Relaxed crystal structures

InGeI3 (Pnma), relaxed in r2SCAN+rVV10:
{"group": "Pnma", "cell": {"a": 10.245, "b": 4.343, "c": 16.121}, "sites": [["Ge", "4c", 0.1628, 0.25, 0.0584], ["In", "4c", 0.9671, 0.25, 0.6689], ["I", "4c", 0.0189, 0.25, 0.8857], ["I", "4c", 0.1645, 0.25, 0.4897], ["I", "4c", 0.2889, 0.25, 0.2156]]}

InSnI3 (Pnma), relaxed in r2SCAN+rVV10:
{"group": "Pnma", "cell": {"a": 10.434, "b": 4.581, "c": 16.553}, "sites": [["Sn", "4c", 0.1674, 0.25, 0.0543], ["In", "4c", 0.9681, 0.25, 0.6692], ["I", "4c", 0.0162, 0.25, 0.8785], ["I", "4c", 0.1557, 0.25, 0.4838], ["I", "4c", 0.3047, 0.25, 0.2145]]}

InSnS2Cl (Pnma), relaxed in r2SCAN+rVV10:
{"group": "Pnma", "cell": {"a": 9.128, "b": 3.899, "c": 14.131}, "sites": [["In", "4c", 0.1923, 0.25, 0.0446], ["Sn", "4c", 0.0282, 0.25, 0.6653], ["Cl", "4c", 0.018, 0.25, 0.9003], ["S", "4c", 0.156, 0.25, 0.491], ["S", "4c", 0.2845, 0.25, 0.2102]]}

InSnS2Cl (Pnma), relaxed in r2SCAN+rVV10:
{"group": "Pnma", "cell": {"a": 8.959, "b": 3.878, "c": 13.944}, "sites": [["In", "4c", 0.1402, 0.25, 0.0523], ["Sn", "4c", -0.0325, 0.25, 0.6337], ["S", "4c", 0.0172, 0.25, 0.8857], ["S", "4c", 0.1599, 0.25, 0.4919], ["Cl", "4c", 0.315, 0.25, 0.2016]]}

ScSnS2Br (Pnma), relaxed in r2SCAN+rVV10:
{"group": "Pnma", "cell": {"a": 8.978, "b": 3.846, "c": 14.19}, "sites": [["Sc", "4c", 0.1417, 0.25, 0.0504], ["Sn", "4c", 0.9649, 0.25, 0.6307], ["S", "4c", 0.0155, 0.25, 0.8947], ["S", "4c", 0.1616, 0.25, 0.4936], ["Br", "4c", 0.3045, 0.25, 0.2101]]}

YSnS2I (Pnma), relaxed in r2SCAN+rVV10:
{"group": "Pnma", "cell": {"a": 8.917, "b": 4.076, "c": 16.234}, "sites": [["Y", "4c", 0.1379, 0.25, 0.0619], ["Sn", "4c", 0.9335, 0.25, 0.6089], ["S", "4c", 0.042, 0.25, 0.9059], ["S", "4c", 0.1576, 0.25, 0.5049], ["I", "4c", 0.3464, 0.25, 0.2116]]}

CdGaBr3 (Pnma), relaxed in r2SCAN+rVV10:
{"group": "Pnma", "cell": {"a": 9.565, "b": 4.041, "c": 14.871}, "sites": [["Cd", "4c", 0.1688, 0.25, 0.0511], ["Ga", "4c", 0.9979, 0.25, 0.6729], ["Br", "4c", 0.016, 0.25, 0.8911], ["Br", "4c", 0.1617, 0.25, 0.4888], ["Br", "4c", 0.2941, 0.25, 0.2147]]}

ScSnS2Br (Pnma), relaxed in r2SCAN+rVV10:
{"group": "Pnma", "cell": {"a": 9.373, "b": 3.8, "c": 14.112}, "sites": [["Sc", "4c", 0.1533, 0.25, 0.0548], ["Sn", "4c", 0.042, 0.25, 0.7063], ["S", "4c", 0.0117, 0.25, 0.8965], ["S", "4c", 0.2689, 0.25, 0.2172], ["Br", "4c", 0.1685, 0.25, 0.4862]]}

ScSnS2Br (Pnma), relaxed in r2SCAN+rVV10:
{"group": "Pnma", "cell": {"a": 9.786, "b": 3.823, "c": 13.139}, "sites": [["Sc", "4c", 0.0026, 0.25, 0.2573], ["Sn", "4c", 0.2049, 0.25, 0.5514], ["S", "4c", 0.2529, 0.25, 0.1889], ["S", "4c", 0.9527, 0.25, 0.6196], ["Br", "4c", 0.0537, 0.25, 0.8841]]}

CdInBr3 (Cmcm), relaxed in r2SCAN+rVV10:
{"group": "Cmcm", "cell": {"a": 4.04, "b": 13.672, "c": 10.709}, "sites": [["Cd", "4a", 0, 0, 0], ["In", "4c", 0, 0.2633, 0.25], ["Br", "4c", 0, 0.9411, 0.25], ["Br", "8f", 0, 0.6346, 0.0422]]}
